Relaxed point defects in NSbBa3 (Pnma)

Each is one defect in a periodic cell, named by the atoms that it adds and removes. Nearby atoms may have rearranged, and its site needn't be the most stable one. Unless it was free, the lattice is the bulk crystal's, which may come from another functional.

N in place of one Ba atom (Ba35N13Sb12, charge -3), loosely relaxed in r2SCAN:
60
Lattice="7.7804 0 -7.7957 0 -11.043 0 -15.5608 0 -7.7957" pbc="T T T"
Sb -7.688 -8.186 -15.504
Ba -5.941 -5.45 -13.714
Ba -9.709 -5.332 -13.522
Ba -5.92 -0.067 -13.438
N -8.119 -0.044 -11.846
Ba -0.197 -8.343 -11.733
Sb -11.617 -8.222 -11.708
Sb -3.809 -8.213 -11.724
Sb -3.827 -2.919 -11.668
Ba -7.706 -8.434 -11.597
N 0.155 -5.39 -11.598
N -7.694 -5.332 -11.551
Ba 0.134 -2.773 -11.554
Ba -7.474 -2.623 -11.241
N -7.006 -10.898 -11.077
Ba 2.176 -10.877 -10.097
Ba -13.302 -10.95 -9.93
Ba -5.744 -5.738 -9.859
Ba 2.066 -5.738 -9.836
Ba -9.692 -5.564 -9.713
Ba -1.91 -5.533 -9.718
Ba -2.109 -0.127 -9.615
Ba -9.225 -11.009 -9.373
Ba 3.999 -2.696 -8.059
Ba -4.06 -8.468 -7.957
Ba -4.22 -2.706 -7.969
Sb -0.006 -8.247 -7.885
Ba -11.806 -2.75 -7.949
N -3.855 -5.291 -7.76
Sb -0.051 -2.746 -7.813
N 3.737 -0.031 -7.827
N -11.453 -10.945 -7.712
Sb -7.844 -8.065 -7.724
N -11.642 -5.358 -7.706
N -3.653 -10.956 -7.605
Ba -11.652 -8.352 -7.616
Ba 4.063 -8.241 -7.591
N 3.896 -5.541 -7.647
Sb -7.927 -2.915 -7.613
Ba -6.198 -11.03 -6.338
Ba 1.696 -0.023 -6.226
Ba 1.893 -5.288 -6
Ba -5.925 -5.585 -5.906
Ba -2.055 -5.424 -5.9
Ba -9.808 -5.421 -5.816
Ba -9.96 -0.252 -5.595
Ba 5.526 -0.219 -5.587
Ba -2.186 -0.106 -5.565
Ba 0.056 -8.25 -4.207
N -7.592 -10.913 -4.132
Sb -3.749 -8.198 -3.912
Sb 3.794 -2.852 -3.862
Sb -3.875 -2.833 -3.89
N 0.055 -5.548 -3.762
Ba 0.07 -2.714 -3.818
N 0.098 -10.995 -3.691
Ba 2.041 -5.731 -2.049
Ba -1.839 -5.547 -1.96
Ba -1.578 -10.81 -1.685
Sb -0.01 -2.729 -0.008

N in place of one Ba atom (Ba35N13Sb12, charge -2, atomic moments summing to 0.6 μB), loosely relaxed in r2SCAN:
60
Lattice="7.7804 0 -7.7957 0 -11.043 0 -15.5608 0 -7.7957" pbc="T T T"
Sb -7.805 -2.692 -15.554
Sb -7.669 -8.198 -15.51
Ba -5.951 -5.4 -13.736
Ba -5.876 -11.011 -13.564
Ba -9.742 -5.272 -13.548
Ba -0.216 -8.337 -11.762
N -8.105 -0.049 -11.824
Ba -7.661 -8.345 -11.704
Sb -11.563 -8.248 -11.706
Sb -3.806 -8.222 -11.733
Sb -3.869 -2.907 -11.67
N 0.176 -5.403 -11.597
Sb -11.735 -2.853 -11.62
Ba 0.154 -2.77 -11.551
N -7.666 -5.415 -11.522
Ba -7.493 -2.704 -11.238
N -7.039 -10.92 -11.071
Ba 2.168 -10.84 -10.107
Ba -13.3 -10.914 -9.959
Ba -5.723 -5.809 -9.826
Ba 2.05 -5.754 -9.849
Ba -9.699 -5.575 -9.728
Ba -1.919 -5.506 -9.723
Ba -2.096 -0.124 -9.587
Ba -9.313 -0.022 -9.339
Ba 3.914 -2.689 -8.081
Ba -11.811 -2.775 -7.953
Ba -4.255 -2.693 -8.001
Ba -3.992 -8.47 -7.897
Sb -0.012 -8.223 -7.903
Sb -7.831 -8.101 -7.766
N -3.847 -5.272 -7.76
Sb -0.033 -2.746 -7.806
N -11.643 -5.398 -7.678
N 3.754 -0.041 -7.749
N -11.525 -10.971 -7.641
N -3.642 -10.97 -7.584
Ba -11.578 -8.317 -7.644
Ba 4.098 -8.224 -7.619
N 3.936 -5.544 -7.604
Sb -7.948 -2.907 -7.625
Ba -6.194 -11.03 -6.344
Ba 1.648 -11.009 -6.247
Ba 1.878 -5.321 -6.009
Ba -5.939 -5.581 -5.92
Ba -2.064 -5.361 -5.908
Ba -9.823 -5.411 -5.8
Ba 5.478 -0.233 -5.622
Ba -9.963 -0.258 -5.549
Ba -2.191 -0.169 -5.543
Ba -0.004 -8.244 -4.214
N -7.569 -10.92 -4.117
Sb -3.733 -8.193 -3.914
Sb -3.885 -2.837 -3.871
Ba 0.135 -2.718 -3.797
N 0.111 -10.996 -3.682
N 0.087 -5.546 -3.743
Ba 2.049 -5.786 -2.058
Ba -1.852 -5.505 -1.975
Ba -1.576 -10.828 -1.695

Sb in place of one Ba atom (Ba35N12Sb13, charge +1), relaxed in r2SCAN:
60
Lattice="7.7804 0 -7.7957 0 -11.043 0 -15.5608 0 -7.7957" pbc="T T T"
Sb -7.764 -8.267 -15.518
Ba -6.094 -0.013 -13.885
Ba -5.974 -5.421 -13.846
Ba -9.837 -5.367 -13.521
Ba -7.662 -8.242 -11.704
Sb -3.809 -8.043 -11.723
Sb -3.93 -3.102 -11.671
Ba 0.05 -2.79 -11.659
N -0.123 -10.998 -11.558
Sb -11.483 -8.365 -11.622
N -7.786 -5.526 -11.561
N 0.028 -5.512 -11.547
Ba -7.573 -2.772 -11.482
N -7.054 -11.022 -11.009
Sb -5.093 -11.008 -10.475
Ba 2.119 -10.947 -10.089
Ba 2.096 -5.779 -9.973
Ba -13.302 -10.958 -9.921
Ba -13.374 -5.753 -9.92
Ba -5.638 -5.667 -9.931
Ba -1.785 -5.579 -9.658
Ba -9.561 -5.552 -9.623
Ba -1.705 -10.903 -9.535
Ba -9.165 -10.939 -9.371
N -4.582 -11.038 -8.509
Ba 3.96 -2.798 -8.184
Ba -3.973 -2.761 -8.036
Ba -11.625 -2.767 -7.944
Ba -3.988 -8.257 -7.803
Sb 0.043 -8.283 -7.773
N -11.797 -5.499 -7.775
Sb -0.154 -2.706 -7.834
Sb -7.84 -8.099 -7.713
N -3.997 -5.556 -7.746
Sb -7.964 -2.854 -7.68
Sb 7.667 -2.716 -7.709
N -11.824 -11.031 -7.621
Ba -11.525 -8.3 -7.637
N 3.803 -5.501 -7.641
N 3.889 -0.072 -7.594
Ba 3.763 -8.229 -7.508
Ba -6.227 -0.034 -6.401
Ba 1.773 -5.121 -6.052
Ba 1.706 -0.221 -6.111
Ba -5.989 -5.393 -6.034
Ba -9.839 -5.438 -5.784
Ba -2.062 -5.412 -5.756
Ba 5.526 -0.178 -5.74
Ba -2.022 -0.118 -5.532
Ba -10.255 -0.196 -5.331
Ba 0.184 -8.246 -4.153
Ba -7.865 -8.289 -4.146
Sb -3.831 -8.328 -3.992
Sb -3.971 -2.76 -4.015
Sb 3.844 -2.775 -3.856
N -0.175 -0.038 -3.866
N -0.086 -5.572 -3.801
Ba 0.021 -2.8 -3.527
Ba -1.804 -5.81 -1.853
Ba -1.753 -10.75 -1.74

Sb in place of one Ba atom (Ba35N12Sb13, charge +3), loosely relaxed in r2SCAN:
60
Lattice="7.7804 0 -7.7957 0 -11.043 0 -15.5608 0 -7.7957" pbc="T T T"
Sb -7.725 -8.297 -15.483
Ba -6.187 -5.318 -13.99
Ba -5.996 -0.1 -13.915
Ba -7.71 -8.244 -11.731
Sb -3.893 -8.562 -11.59
Sb -11.463 -8.331 -11.633
Ba 0.123 -2.775 -11.592
Sb -4.027 -2.608 -11.65
N -0.059 -0.033 -11.606
N -0.143 -5.566 -11.521
N -7.734 -5.526 -11.531
Ba -7.735 -2.785 -11.397
N -7.107 -0.008 -11.031
Sb -5.25 -11.028 -10.352
Ba -5.459 -5.645 -10.141
Ba -13.31 -10.903 -9.965
Ba 2.178 -10.895 -10.036
Ba -13.319 -5.713 -9.975
Ba 2.174 -5.701 -10.016
Ba -1.688 -10.988 -9.598
Ba -9.467 -5.652 -9.532
Ba -9.338 -10.861 -9.435
Ba -1.598 -5.596 -9.378
N -4.567 -0.052 -8.498
Ba 3.993 -2.782 -8.227
Ba -11.636 -2.763 -8.015
Ba -3.995 -2.801 -7.951
N -4.069 -5.57 -7.876
Sb 0.064 -8.348 -7.784
Ba -4.016 -8.247 -7.778
Sb -0.154 -2.716 -7.794
Sb 7.638 -2.681 -7.764
N -11.767 -0.012 -7.755
N -11.849 -5.524 -7.676
N 3.795 -5.529 -7.697
N 3.897 -0.093 -7.651
Sb -7.901 -8.178 -7.616
Sb -8.004 -2.817 -7.628
Ba -11.641 -8.241 -7.539
Ba 3.758 -8.227 -7.518
Ba -6.13 -0.027 -6.242
Ba -6.04 -5.453 -6.119
Ba 1.763 -5.137 -6.081
Ba 1.752 -0.267 -6.104
Ba 5.565 -0.16 -5.811
Ba 5.633 -5.352 -5.694
Ba -9.896 -5.31 -5.659
Ba -2.102 -5.412 -5.612
Ba -9.931 -0.157 -5.628
Ba -1.991 -0.088 -5.578
Ba 0.208 -8.25 -4.199
Sb -3.991 -2.73 -4.058
Ba -7.829 -8.257 -4.033
Sb -3.84 -8.304 -4.002
Sb 3.864 -2.753 -3.876
N -0.174 -0.018 -3.9
N -0.101 -5.575 -3.828
Ba 0.024 -2.777 -3.57
Ba -1.72 -10.721 -1.774
Ba -1.701 -5.832 -1.767

Sb in place of one Ba atom (Ba35N12Sb13, charge -1), relaxed in r2SCAN:
60
Lattice="7.7804 0 -7.7957 0 -11.043 0 -15.5608 0 -7.7957" pbc="T T T"
Ba -6.154 -0.226 -13.781
Ba -5.967 -5.447 -13.606
Ba -9.727 -5.327 -13.409
N -7.994 -11.014 -12.021
Sb -11.662 -8.219 -11.68
Sb -3.837 -7.832 -11.75
N -7.774 -5.147 -11.744
Ba -0.175 -8.278 -11.639
Ba -7.47 -8.631 -11.514
Sb -3.92 -2.812 -11.483
Ba -7.581 -2.558 -11.182
Ba 2.307 -10.888 -10.053
Ba -13.276 -10.912 -9.885
Sb -4.947 -0.343 -9.872
Ba -5.889 -5.629 -9.766
Ba -9.693 -5.684 -9.677
Ba 2.008 -5.713 -9.734
Ba -13.597 -5.632 -9.726
Ba -1.9 -5.372 -9.634
Ba -1.514 -0.254 -9.505
Ba -9.342 -11.003 -9.304
N 3.943 -10.89 -8.074
Ba -3.887 -8.327 -8.118
N -3.804 -0.108 -8.12
N -11.564 -10.91 -7.955
N -11.686 -5.402 -7.98
N 3.929 -5.433 -8
N -3.944 -5.5 -7.919
Ba -11.65 -2.789 -7.914
Ba 3.852 -2.815 -7.881
Sb -15.486 -8.29 -7.768
Sb 0.006 -8.308 -7.839
Sb 0.091 -2.872 -7.782
Sb -7.827 -8.119 -7.735
Ba -4.29 -2.867 -7.672
Ba -11.68 -8.25 -7.555
Ba 4.004 -8.305 -7.562
Sb -7.983 -2.924 -7.585
Ba -6.356 -11.003 -6.287
Ba 1.674 -0.126 -6.055
Ba -5.877 -5.786 -5.822
Ba -2.02 -5.485 -5.794
Ba 1.922 -5.529 -5.809
Ba -9.781 -5.345 -5.733
Ba -2.23 -0.02 -5.716
Ba 5.461 -0.112 -5.541
Ba -10.249 -0.009 -5.316
N -0.145 -10.962 -4.201
N -7.941 -10.94 -4.148
N -0.029 -5.426 -4.1
Ba -0.044 -8.34 -3.954
Sb -3.854 -8.243 -4.005
N -7.785 -5.414 -4.01
Ba -7.517 -2.802 -3.908
Sb -3.888 -2.783 -3.918
Sb 3.754 -2.796 -3.886
Ba -0.012 -2.783 -3.804
Ba -1.839 -5.65 -1.821
Ba -1.667 -0.024 -1.703
Sb -0.003 -2.817 -0.056

Sb in place of one Ba atom (Ba35N12Sb13, charge -3), relaxed in r2SCAN:
60
Lattice="7.7804 0 -7.7957 0 -11.043 0 -15.5608 0 -7.7957" pbc="T T T"
Ba -6.247 -0.178 -13.964
Ba -5.848 -5.601 -13.682
Ba -9.51 -5.253 -13.433
Ba -10.061 -0.076 -13.257
N -7.916 -0.042 -11.973
Sb -3.679 -8.001 -11.812
Sb -3.832 -3.182 -11.848
N -0.278 -11.038 -11.687
Sb -11.655 -8.217 -11.703
N -0.071 -5.557 -11.64
N -7.797 -5.11 -11.566
Ba -0.005 -2.716 -11.558
Ba -7.172 -8.834 -11.23
Ba -7.231 -2.452 -11.058
Ba -13.333 -11.006 -9.982
Ba 2.15 -10.893 -9.992
Ba -5.677 -5.67 -9.978
Ba 2.103 -5.67 -9.888
Ba -9.587 -5.606 -9.701
Ba -1.802 -5.649 -9.732
Ba -1.796 -10.677 -9.556
Sb -5.182 -0.007 -9.429
Ba -9.372 -11.036 -9.243
Ba -3.766 -2.738 -8.205
N -11.628 -10.986 -7.899
N 3.719 -10.877 -7.898
N -11.876 -5.468 -7.904
N 3.728 -5.397 -7.854
Ba 3.954 -2.798 -7.908
Sb -15.507 -8.304 -7.842
Ba -4.19 -8.236 -7.816
Sb 0.059 -8.207 -7.781
N -4.085 -5.47 -7.799
Ba -11.684 -2.842 -7.772
Sb -0.064 -2.739 -7.823
Sb -7.908 -8.04 -7.69
Ba -11.632 -8.294 -7.637
Ba 4.093 -8.289 -7.606
Sb -8.071 -2.902 -7.577
N -3.978 -0.015 -7.612
Ba -6.346 -0.127 -6.294
Ba 1.687 -0.113 -6.146
Ba -5.882 -5.157 -5.977
Ba -2.02 -5.546 -5.874
Ba 1.989 -5.533 -5.932
Ba -9.68 -5.497 -5.818
Ba -2.299 -0.054 -5.63
Ba -10.341 -0.122 -5.249
Ba -7.687 -8.255 -4.186
Ba 0.046 -8.33 -4.054
Sb 3.737 -2.806 -3.954
N -0.128 -10.929 -3.91
Sb -3.853 -8.233 -3.945
N -0.237 -5.42 -3.929
Ba -0.013 -2.809 -3.946
Sb -3.956 -2.741 -3.883
Ba 2.062 -5.596 -2.092
Ba -1.806 -5.666 -1.876
Ba -1.723 -0.017 -1.778
Sb -0.04 -2.825 -0.149

Sb in place of one Ba atom (Ba35N12Sb13, charge +2, atomic moments summing to 0.5 μB), relaxed in r2SCAN:
60
Lattice="7.7804 0 -7.7957 0 -11.043 0 -15.5608 0 -7.7957" pbc="T T T"
Sb -7.724 -8.288 -15.5
Ba -6.042 -5.344 -13.896
Ba -6.035 -0.088 -13.912
Ba -9.879 -5.369 -13.486
Ba -7.691 -8.242 -11.748
Sb -3.83 -8.226 -11.662
Sb -3.978 -2.91 -11.679
Sb -11.476 -8.357 -11.642
N -0.062 -5.561 -11.557
N -7.805 -5.548 -11.572
Ba 0.066 -2.762 -11.637
N -0.118 -0.012 -11.58
Ba -7.685 -2.772 -11.452
N -7.094 -0.013 -11.024
Sb -5.182 -11.021 -10.418
Ba 2.147 -10.937 -10.055
Ba -13.33 -5.714 -9.958
Ba -5.618 -5.659 -9.971
Ba 2.149 -5.702 -9.995
Ba -13.306 -10.931 -9.945
Ba -1.703 -10.912 -9.561
Ba -9.522 -5.607 -9.559
Ba -1.695 -5.587 -9.523
Ba -9.266 -10.881 -9.391
N -4.58 -0.051 -8.506
Ba 3.993 -2.785 -8.205
Ba -11.591 -2.766 -7.972
Ba -3.959 -2.778 -8.007
Sb 0.056 -8.301 -7.776
Ba -3.991 -8.24 -7.773
N -11.826 -5.55 -7.768
N -4.032 -5.585 -7.796
Sb -0.154 -2.703 -7.826
Sb -7.861 -8.123 -7.657
N 3.776 -5.548 -7.687
Sb -7.972 -2.836 -7.658
Sb 7.656 -2.718 -7.735
N -11.783 -0.03 -7.704
Ba -11.6 -8.254 -7.592
N 3.887 -0.12 -7.642
Ba 3.752 -8.207 -7.535
Ba -6.193 -0.032 -6.346
Ba 1.771 -5.122 -6.064
Ba 1.728 -0.221 -6.112
Ba -5.997 -5.386 -6.044
Ba 5.542 -0.163 -5.788
Ba -9.864 -5.418 -5.677
Ba -2.088 -5.414 -5.666
Ba -2.013 -0.099 -5.553
Ba -10.108 -0.15 -5.453
Ba 0.198 -8.233 -4.164
Ba -7.786 -8.263 -4.082
Sb -3.834 -8.316 -3.976
Sb -3.988 -2.734 -4.045
Sb 3.861 -2.758 -3.873
N -0.185 -0.063 -3.879
N -0.108 -5.601 -3.83
Ba 0.028 -2.773 -3.556
Ba -1.733 -10.719 -1.755
Ba -1.71 -5.794 -1.77

Sb in place of one Ba atom (Ba35N12Sb13, charge -2, atomic moments summing to 0.5 μB), relaxed in r2SCAN:
60
Lattice="7.7804 0 -7.7957 0 -11.043 0 -15.5608 0 -7.7957" pbc="T T T"
Ba -6.235 -0.195 -13.944
Ba -5.878 -5.581 -13.682
Ba -9.548 -5.289 -13.447
Ba -10.077 -0.076 -13.279
N -7.934 -0.022 -11.985
Sb -3.69 -7.969 -11.794
N -0.26 -11.03 -11.726
Sb -11.641 -8.213 -11.7
Sb -3.853 -3.042 -11.741
N -0.089 -5.548 -11.647
N -7.812 -5.138 -11.579
Ba 0 -2.719 -11.55
Ba -7.248 -8.776 -11.323
Ba -7.354 -2.494 -11.106
Ba -13.304 -10.997 -9.972
Ba 2.168 -10.894 -10.008
Ba -5.703 -5.653 -9.948
Ba 2.107 -5.657 -9.872
Ba -9.603 -5.628 -9.709
Ba -1.78 -5.648 -9.709
Ba -1.774 -10.716 -9.591
Sb -5.206 -0.059 -9.474
Ba -9.37 -0.004 -9.276
Ba -3.75 -2.801 -8.056
N -11.622 -10.966 -7.926
N 3.714 -10.885 -7.912
N -11.865 -5.449 -7.87
Ba 3.949 -2.793 -7.901
Sb -15.493 -8.304 -7.824
Ba -4.115 -8.223 -7.848
Sb 0.04 -8.228 -7.775
N -4.083 -5.493 -7.795
N 3.736 -5.401 -7.849
Ba -11.683 -2.829 -7.781
Sb -0.051 -2.748 -7.82
Sb -7.843 -8.094 -7.713
N -4.01 -0.032 -7.719
Ba -11.644 -8.284 -7.643
Ba 4.094 -8.289 -7.62
Sb -8.074 -2.919 -7.572
Ba -6.329 -0.17 -6.267
Ba 1.688 -0.099 -6.154
Ba 1.986 -5.536 -5.922
Ba -5.887 -5.215 -5.945
Ba -2.003 -5.558 -5.826
Ba -9.726 -5.475 -5.788
Ba -2.263 -0.011 -5.638
Ba -10.295 -0.075 -5.314
Ba -7.666 -8.245 -4.163
Ba 0.069 -8.328 -4.003
Sb -3.855 -8.217 -3.958
N -0.185 -10.936 -3.949
N -0.216 -5.423 -3.922
Ba 0.015 -2.793 -3.931
Sb 3.757 -2.806 -3.938
Sb -3.953 -2.733 -3.915
Ba 2.07 -5.585 -2.074
Ba -1.793 -5.655 -1.864
Ba -1.716 -0.027 -1.769
Sb -0.034 -2.836 -0.132

Ba in place of one N atom (Ba37N11Sb12, charge +1), relaxed in r2SCAN:
60
Lattice="7.7804 0 -7.7957 0 -11.043 0 -15.5608 0 -7.7957" pbc="T T T"
Ba -6.133 -0.165 -14.098
Ba -6.076 -4.948 -13.899
Ba -7.594 -7.837 -12.105
Sb -11.241 -8.454 -11.652
N -7.757 -5.38 -11.672
Sb -3.729 -8.228 -11.582
Ba -8.036 -10.842 -11.526
Sb -4.229 -2.756 -11.542
Ba 0.045 -2.808 -11.377
Ba -7.993 -2.965 -11.105
Ba 2.238 -10.733 -10.074
Ba 2.169 -5.901 -10.021
Ba -5.577 -5.756 -9.856
Ba -5.316 -10.788 -9.693
Ba -1.7 -5.767 -9.505
Ba -1.556 -10.859 -9.411
Ba -9.572 -5.926 -9.424
Ba -9.699 -10.73 -8.905
Ba 3.836 -2.821 -8.371
Ba -11.687 -2.829 -8.243
Ba -3.934 -2.839 -7.964
Sb 0.246 -8.262 -7.876
Sb -15.41 -8.18 -7.918
N 3.773 -0.233 -7.872
N -3.688 -10.908 -7.819
Sb -7.514 -8.265 -7.824
N -3.761 -5.463 -7.831
Sb -0.164 -2.786 -7.775
N 3.9 -5.636 -7.741
N -11.645 -5.51 -7.679
Sb -8.075 -2.842 -7.581
Ba 4.112 -8.215 -7.476
N -11.77 -0.067 -7.549
Ba -3.857 -8.251 -7.402
Ba -11.941 -8.163 -7.337
Ba 1.755 -5.284 -6.194
Ba 1.672 -0.159 -6.242
Ba -6.133 -5.36 -6.021
Ba 5.386 -0.462 -5.983
Ba -6.223 -0.26 -6.046
Ba 5.652 -5.159 -5.767
Ba -2.134 -5.314 -5.663
Ba -2.209 -0.249 -5.622
Ba -10.041 -5.211 -5.524
Ba -10.184 -0.309 -5.338
Ba -7.963 -8.306 -4.256
Ba 0.025 -8.292 -4.311
Sb -4.07 -2.798 -4.063
N -7.747 -11.029 -3.978
Sb 3.71 -2.903 -4.014
Sb -3.617 -8.28 -3.882
N 0.105 -5.634 -3.889
N -7.688 -5.512 -3.908
Ba 0.104 -2.774 -3.809
N 0.099 -0.014 -3.849
Ba 2.279 -10.928 -2.365
Ba 2.202 -5.868 -2.339
Ba -1.591 -10.791 -1.857
Ba -1.655 -5.669 -1.866
Sb -0.157 -2.724 -0.245

Ba in place of one N atom (Ba37N11Sb12, charge +2, atomic moments summing to 0.5 μB), relaxed in r2SCAN:
60
Lattice="7.7804 0 -7.7957 0 -11.043 0 -15.5608 0 -7.7957" pbc="T T T"
Ba -6.064 -0.135 -14.051
Ba -6.041 -4.925 -13.911
Ba -7.581 -7.757 -12.192
N -7.748 -5.358 -11.675
Sb -11.198 -8.452 -11.642
Sb -3.738 -8.239 -11.615
Sb -4.234 -2.773 -11.563
Ba -8.048 -10.735 -11.458
Ba 0.056 -2.817 -11.349
Ba -7.983 -2.968 -11.163
Ba 2.235 -10.73 -10.071
Ba 2.161 -5.902 -10.036
Ba -5.569 -5.779 -9.857
Ba -5.276 -10.823 -9.702
Ba -1.697 -5.796 -9.507
Ba -1.53 -10.841 -9.387
Ba -9.576 -5.924 -9.44
Ba -9.773 -10.816 -8.881
Ba 3.818 -2.816 -8.367
Ba -11.697 -2.869 -8.247
Ba -3.925 -2.848 -7.991
Sb -7.538 -8.336 -7.911
Sb 0.258 -8.256 -7.863
Sb -15.403 -8.197 -7.916
N -3.676 -10.913 -7.814
N -3.764 -5.477 -7.834
Sb -0.184 -2.783 -7.771
N 3.777 -0.219 -7.838
N 3.891 -5.613 -7.731
N -11.637 -5.512 -7.681
Sb -8.07 -2.833 -7.636
Ba 4.07 -8.204 -7.487
N -11.772 -0.104 -7.518
Ba -3.867 -8.259 -7.391
Ba -11.908 -8.138 -7.359
Ba 1.735 -5.267 -6.192
Ba 1.66 -0.18 -6.225
Ba -6.14 -5.358 -6.044
Ba 5.378 -0.435 -5.978
Ba -6.21 -0.281 -6.048
Ba 5.607 -5.139 -5.783
Ba -2.138 -5.301 -5.675
Ba -2.215 -0.271 -5.622
Ba -10.037 -5.201 -5.508
Ba -10.149 -0.319 -5.304
Ba -7.953 -8.314 -4.311
Ba -0.016 -8.292 -4.32
Sb -4.081 -2.807 -4.061
N -7.74 -11.024 -3.976
Sb 3.714 -2.881 -3.984
Sb -3.626 -8.28 -3.88
N 0.114 -5.642 -3.871
N -7.695 -5.51 -3.93
Ba 0.098 -2.773 -3.754
N 0.106 -0.021 -3.826
Ba 2.256 -10.919 -2.366
Ba 2.209 -5.901 -2.363
Ba -1.645 -5.672 -1.854
Ba -1.594 -10.775 -1.842
Sb -0.162 -2.687 -0.167

Ba in place of one Sb atom (Ba37N12Sb11, charge +3), loosely relaxed in r2SCAN:
60
Lattice="7.7804 0 -7.7957 0 -11.043 0 -15.5608 0 -7.7957" pbc="T T T"
Sb -7.843 -2.782 -15.485
Ba -6.079 -10.922 -13.977
Ba -5.942 -5.574 -13.862
Ba -8.005 -8.376 -12.096
Sb -3.749 -8.239 -11.799
Sb -3.844 -2.645 -11.759
Sb -11.622 -8.225 -11.73
Sb -11.696 -2.761 -11.655
Ba -7.581 -2.633 -11.666
N -7.754 -0.149 -11.566
N -0.009 -0.025 -11.585
N -0.059 -5.614 -11.53
Ba -0.073 -2.69 -11.466
N -7.71 -6.27 -10.731
Ba -5.379 -5.431 -10.164
Ba -5.449 -10.939 -10.137
Ba 2.223 -10.867 -10.015
Ba -13.328 -10.848 -10.017
Ba 2.124 -5.652 -9.873
Ba -9.785 -5.198 -9.755
Ba -1.691 -5.696 -9.689
Ba -1.639 -10.781 -9.557
Ba -9.561 -0.221 -9.599
Ba -7.271 -7.665 -8.505
Ba 3.919 -2.701 -8.155
Ba -3.838 -2.592 -8.019
Sb 0.146 -8.188 -7.809
N -5.132 -6.482 -7.831
Sb -0.105 -2.769 -7.806
Ba -11.828 -2.695 -7.763
N -4.009 -0.136 -7.825
N -11.813 -0.032 -7.8
Ba -11.555 -8.27 -7.707
N -11.852 -5.587 -7.705
Sb -7.875 -2.795 -7.743
N 3.826 -0.102 -7.707
Ba 3.872 -8.25 -7.607
N 3.915 -5.536 -7.621
Ba -3.569 -8.414 -7.464
Ba 1.721 -0.115 -6.147
Ba 1.826 -5.222 -6.003
Ba -6.001 -0.312 -6.033
Ba 5.637 -5.352 -5.824
Ba -5.898 -5.176 -5.818
Ba -9.907 -5.315 -5.682
Ba 5.568 -0.228 -5.708
Ba -9.904 -0.06 -5.661
Ba -1.934 -5.366 -5.636
Ba -2.046 -0.227 -5.574
Ba -7.695 -8.281 -4.122
Ba 0.108 -8.258 -4.123
N -0.145 -5.558 -3.938
Sb -3.91 -2.772 -3.936
Sb -3.759 -8.222 -3.839
N -0.103 -0.077 -3.81
Ba 0.13 -2.688 -3.534
Ba 2.089 -5.667 -2.111
Ba -1.694 -10.739 -1.755
Ba -1.799 -5.627 -1.84
Sb 0.075 -8.16 -0.091

Ba in place of one Sb atom (Ba37N12Sb11, charge +5), loosely relaxed in r2SCAN:
60
Lattice="7.7804 0 -7.7957 0 -11.043 0 -15.5608 0 -7.7957" pbc="T T T"
Sb -7.786 -2.722 -15.474
Ba -6.011 -10.904 -13.981
Ba -5.601 -5.59 -13.676
Ba -8.125 -8.427 -12.06
Sb -3.575 -8.161 -12.005
Sb -3.876 -2.815 -11.755
N 0.099 -5.39 -11.641
Ba -7.451 -2.487 -11.578
N -7.59 -11.002 -11.537
Ba -0.094 -2.618 -11.339
Ba -5.324 -10.668 -10.195
Ba 2.308 -10.809 -10.076
N -7.937 -6.958 -9.988
Ba -1.733 -5.747 -9.987
Ba -1.545 -10.375 -9.785
Ba -9.921 -5.314 -9.842
Ba -9.771 -0.45 -9.769
Ba 2.044 -5.637 -9.698
Ba -5.875 -5.876 -9.362
Ba -8.1 -8.561 -8.154
Ba 3.922 -2.664 -8.223
Ba -3.749 -2.426 -8.181
Ba -11.894 -8.301 -7.929
Sb -15.455 -8.131 -7.864
Sb -7.736 -2.772 -7.898
N -3.941 -10.986 -7.829
N -11.467 -10.944 -7.771
Sb 0.144 -8.095 -7.809
Sb -0.064 -2.754 -7.847
Ba -11.966 -2.716 -7.849
N 3.93 -10.971 -7.702
N -11.639 -5.467 -7.734
N 4.049 -5.323 -7.682
Ba 3.856 -8.262 -7.545
Ba -3.82 -8.422 -7.288
N -6.231 -7.434 -7.05
Ba 1.735 -0.156 -6.232
Ba -9.622 -5.24 -5.964
Ba -5.911 -0.539 -5.997
Ba 1.95 -5.18 -5.915
Ba 5.753 -5.236 -5.945
Ba 5.607 -0.271 -5.804
Ba -1.789 -5.288 -5.707
Ba -5.849 -5.167 -5.681
Ba -9.934 -0.227 -5.657
Ba -1.899 -0.214 -5.743
Ba -7.242 -8.196 -4.485
Ba 0.069 -8.241 -4.227
N -7.604 -10.87 -3.97
Sb 3.868 -8.155 -3.954
N -0.052 -5.324 -3.962
Sb -3.805 -2.695 -3.966
N 0.029 -10.921 -3.884
Sb 3.791 -2.732 -3.916
Sb -3.638 -8.15 -3.771
Ba -0.001 -2.643 -3.496
Ba 2.174 -10.851 -2.394
Ba 1.921 -5.607 -2.092
Ba -1.868 -5.684 -1.903
Ba -1.681 -10.665 -1.81
